Relaxed structures: I4/mcm Hf2Si(001) on Fd-3m TiW(100) [bcc (100)]

1 cell of Hf2Si(001) on 2 of TiW(100), with [010] along [001]; the film is strained by −3.0% and −3.0% in the plane and +2.0% along its normal. The learned potential PET-MAD placed the film on the substrate, for up to three pairs of terminations. DFT then relaxed up to 6 Å on each side of the interface, with the rest of the substrate held and the rest of the film rigid, and the same atoms of each slab alone.

The interface (20 Hf, 10 Si, 16 Ti and 16 W atoms), relaxed in r2SCAN+rVV10:
62
Lattice="4.4839 4.4839 0 -4.4839 4.4839 0 0 0 38.4" pbc="T T F"
Ti -2.236 4.485 7.141
Ti 2.248 4.485 7.141
W -0.001 2.241 7.39
W -0.001 6.725 7.39
W -4.483 4.483 8.74
W 0 4.483 8.74
Ti -2.242 6.724 8.721
Ti 2.242 6.724 8.721
Ti -0.003 2.242 10.311
Ti -0.003 6.726 10.311
W -2.242 4.483 10.35
W 2.242 4.483 10.35
Ti 0 0 11.919
W -2.242 2.242 11.919
W 2.242 2.242 11.919
Ti 0 4.484 11.919
W 0 2.242 13.501
Ti -2.242 4.484 13.515
Ti 2.242 4.484 13.514
W 0 6.726 13.492
W 0 0.028 15.095
W 0 4.458 15.095
Ti -2.229 6.727 15.095
Ti 2.229 6.727 15.095
Ti 0 2.244 16.587
Ti 0 6.728 16.575
W -2.242 4.486 16.692
W 2.242 4.486 16.691
Ti 0 0.443 18.304
Ti 0 4.047 18.303
W -1.752 6.729 18.311
W 1.752 6.729 18.311
Si -2.242 4.487 19.417
Si 2.242 4.487 19.417
Hf -1.419 2.245 20.794
Hf 1.419 2.245 20.794
Hf 0 5.311 20.825
Hf 0 8.147 20.825
Si -2.242 4.487 22.156
Si 2.242 4.487 22.156
Hf 0 0.839 23.466
Hf 0 3.652 23.466
Hf -1.405 6.729 23.458
Hf 1.405 6.729 23.457
Si -2.242 4.487 24.769
Si 2.242 4.487 24.768
Hf -1.403 2.244 26.078
Hf 1.404 2.245 26.078
Hf 0 5.327 26.078
Hf -0.001 8.134 26.078
Si -2.241 4.487 27.398
Si 2.242 4.487 27.4
Hf -0.001 0.835 28.724
Hf 0 3.656 28.726
Hf -1.411 6.729 28.726
Hf 1.409 6.731 28.725
Si -2.244 4.486 29.997
Si 2.241 4.488 29.995
Hf -1.474 2.243 31.295
Hf 1.472 2.247 31.296
Hf -0.002 5.255 31.298
Hf -0.001 8.205 31.296

The strained slab of I4/mcm Hf2Si(001) alone (20 Hf and 10 Si atoms), relaxed in r2SCAN+rVV10:
30
Lattice="4.4839 4.4839 0 -4.4839 4.4839 0 0 0 25.6" pbc="T T F"
Si -2.242 4.487 6.981
Si 2.242 4.487 6.981
Hf -1.47 2.245 8.177
Hf 1.47 2.245 8.177
Hf 0 5.258 8.177
Hf 0 8.199 8.177
Si -2.242 4.487 9.468
Si 2.242 4.487 9.468
Hf 0 0.836 10.789
Hf 0 3.654 10.789
Hf -1.409 6.729 10.789
Hf 1.409 6.729 10.789
Si -2.242 4.487 12.143
Si 2.241 4.487 12.142
Hf -1.403 2.244 13.433
Hf 1.404 2.245 13.432
Hf 0 5.326 13.432
Hf -0.001 8.133 13.432
Si -2.241 4.487 14.752
Si 2.242 4.486 14.755
Hf -0.001 0.835 16.078
Hf -0.001 3.656 16.08
Hf -1.411 6.728 16.08
Hf 1.409 6.731 16.079
Si 2.241 4.487 17.349
Si -2.244 4.486 17.351
Hf -1.475 2.243 18.649
Hf 1.472 2.247 18.65
Hf -0.002 5.254 18.652
Hf -0.001 8.204 18.65

The interface (20 Hf, 10 Si, 16 Ti and 16 W atoms), relaxed in r2SCAN+rVV10:
62
Lattice="4.4839 4.4839 0 -4.4839 4.4839 0 0 0 38.4" pbc="T T F"
Ti -2.236 4.485 6.77
Ti 2.248 4.485 6.77
W -0.001 2.241 7.018
W -0.001 6.725 7.018
Ti -2.242 6.724 8.349
Ti 2.242 6.724 8.349
W -4.483 4.483 8.369
W 0 4.483 8.369
Ti -0.003 2.242 9.939
Ti -0.003 6.726 9.939
W -2.242 4.483 9.978
W 2.242 4.483 9.978
Ti 0 0 11.547
W -2.242 2.242 11.547
W 2.242 2.242 11.547
Ti 0 4.484 11.547
W 0.001 2.243 13.12
Ti -2.242 4.485 13.12
Ti 2.242 4.485 13.12
W -0.001 6.727 13.12
W 0 0.003 14.715
Ti -2.242 2.244 14.727
Ti 2.242 2.244 14.719
W 0 4.487 14.715
Ti 0.041 2.247 16.308
W -2.242 4.465 16.286
W 2.241 4.51 16.286
Ti -0.041 6.73 16.308
W -2.242 2.248 17.791
W 2.241 2.248 17.784
Ti -0.001 0.005 17.887
Ti -0.001 4.489 17.888
Hf 0.241 2.248 19.716
Hf -2.243 4.246 19.727
Hf 2.241 4.734 19.726
Hf -0.242 6.733 19.716
Si -0.002 0.008 21.242
Si -0.001 4.491 21.241
Hf -0.824 2.251 22.64
Hf 2.24 3.671 22.64
Hf -2.243 5.314 22.638
Hf 0.819 6.734 22.64
Si -0.002 0.009 23.922
Si -0.002 4.492 23.924
Hf 0.837 2.249 25.222
Hf -2.245 3.655 25.222
Hf 2.24 5.332 25.222
Hf -0.84 6.734 25.221
Si -0.002 0.008 26.537
Si -0.002 4.492 26.536
Hf -0.84 2.252 27.87
Hf 2.239 3.655 27.873
Hf -2.246 5.33 27.869
Hf 0.834 6.734 27.872
Si -0.003 0.009 29.187
Si -0.005 4.493 29.188
Hf 0.741 2.252 30.521
Hf -2.247 3.75 30.525
Hf 2.238 5.235 30.525
Hf -0.748 6.736 30.527
Si -0.001 0.011 31.712
Si -0.004 4.494 31.713

The strained slab of I4/mcm Hf2Si(001) alone (20 Hf and 10 Si atoms), relaxed in r2SCAN+rVV10:
30
Lattice="4.4839 4.4839 0 -4.4839 4.4839 0 0 0 25.6" pbc="T T F"
Hf 0.777 2.253 6.919
Hf -2.243 3.718 6.918
Hf 2.241 5.273 6.918
Hf -0.779 6.737 6.919
Si -0.001 0.011 8.19
Si -0.001 4.495 8.19
Hf -0.829 2.253 9.514
Hf 2.24 3.668 9.514
Hf -2.243 5.322 9.514
Hf 0.826 6.737 9.514
Si -0.002 0.011 10.848
Si -0.001 4.495 10.848
Hf 0.838 2.252 12.165
Hf -2.244 3.658 12.164
Hf 2.241 5.334 12.164
Hf -0.839 6.737 12.164
Si -0.002 0.01 13.48
Si -0.002 4.495 13.478
Hf -0.84 2.254 14.813
Hf 2.239 3.658 14.815
Hf -2.245 5.333 14.811
Hf 0.835 6.737 14.814
Si -0.002 0.011 16.129
Si -0.004 4.495 16.13
Hf 0.742 2.255 17.464
Hf -2.246 3.753 17.468
Hf 2.239 5.238 17.468
Hf -0.747 6.738 17.469
Si 0 0.014 18.655
Si -0.003 4.496 18.655

The interface (20 Hf, 10 Si, 16 Ti and 16 W atoms), relaxed in r2SCAN+rVV10:
62
Lattice="4.4839 4.4839 0 -4.4839 4.4839 0 0 0 38.4" pbc="T T F"
Ti -2.236 4.485 6.55
Ti 2.248 4.485 6.55
W -0.001 2.241 6.798
W -0.001 6.725 6.798
W -4.483 4.483 8.149
W 0 4.483 8.149
Ti -2.242 6.724 8.129
Ti 2.242 6.724 8.129
Ti -0.003 2.242 9.719
Ti -0.003 6.726 9.719
W -2.242 4.483 9.758
W 2.242 4.483 9.758
Ti 0 0 11.327
W -2.242 2.242 11.327
W 2.242 2.242 11.327
Ti 0 4.484 11.327
W 0 2.243 12.91
Ti -2.242 4.485 12.912
Ti 2.242 4.485 12.911
W 0 6.727 12.9
W 0.005 0.033 14.505
Ti -2.239 2.252 14.495
W -0.007 4.455 14.505
Ti -2.245 6.72 14.494
W 2.24 4.487 16.049
Ti -0.001 6.729 16.003
Ti 0 2.246 16.067
W -2.243 4.487 16.096
Ti -0.146 0.308 17.718
Ti 0.14 4.186 17.718
W 1.776 6.692 17.676
W -1.782 6.769 17.674
Si -2.246 4.489 18.775
Hf -1.437 2.221 20.127
Hf 1.429 2.277 20.125
Hf 0.024 5.329 20.213
Hf -0.032 8.138 20.215
Si -2.246 4.492 21.489
Si 2.237 4.491 21.537
Hf 0.006 0.843 22.834
Hf -0.014 3.656 22.833
Hf -1.409 6.723 22.82
Hf 1.401 6.743 22.82
Si -2.246 4.491 24.138
Si 2.237 4.492 24.118
Hf -1.407 2.248 25.445
Hf 1.4 2.249 25.444
Hf -0.004 5.331 25.445
Hf -0.005 8.138 25.445
Si -2.245 4.491 26.746
Si 2.238 4.491 26.778
Hf 0 0.844 28.095
Hf -0.01 3.655 28.099
Hf -1.41 6.728 28.098
Hf 1.4 6.74 28.097
Si -2.248 4.491 29.413
Si 2.237 4.492 29.363
Hf -1.49 2.228 30.689
Hf 1.484 2.274 30.691
Hf 0.017 5.246 30.691
Hf -0.034 8.222 30.69
Si -2.25 4.494 31.916

The strained slab of I4/mcm Hf2Si(001) alone (20 Hf and 10 Si atoms), relaxed in r2SCAN+rVV10:
30
Lattice="4.4839 4.4839 0 -4.4839 4.4839 0 0 0 26.88" pbc="T T F"
Si -2.247 4.495 6.979
Hf -1.465 2.214 8.215
Hf 1.456 2.293 8.214
Hf 0.034 5.277 8.214
Hf -0.044 8.198 8.214
Si -2.247 4.495 9.448
Si 2.237 4.495 9.499
Hf 0.004 0.842 10.777
Hf -0.014 3.664 10.777
Hf -1.416 6.729 10.777
Hf 1.406 6.746 10.777
Si -2.246 4.495 12.141
Si 2.237 4.495 12.11
Hf -1.408 2.252 13.439
Hf 1.399 2.253 13.438
Hf -0.004 5.335 13.438
Hf -0.006 8.142 13.438
Si -2.246 4.495 14.74
Si 2.237 4.495 14.771
Hf 0 0.848 16.088
Hf -0.011 3.659 16.092
Hf -1.411 6.732 16.091
Hf 1.4 6.744 16.091
Si -2.249 4.495 17.406
Si 2.236 4.496 17.357
Hf -1.49 2.232 18.682
Hf 1.483 2.278 18.684
Hf 0.017 5.25 18.684
Hf -0.034 8.226 18.683
Si -2.25 4.498 19.91
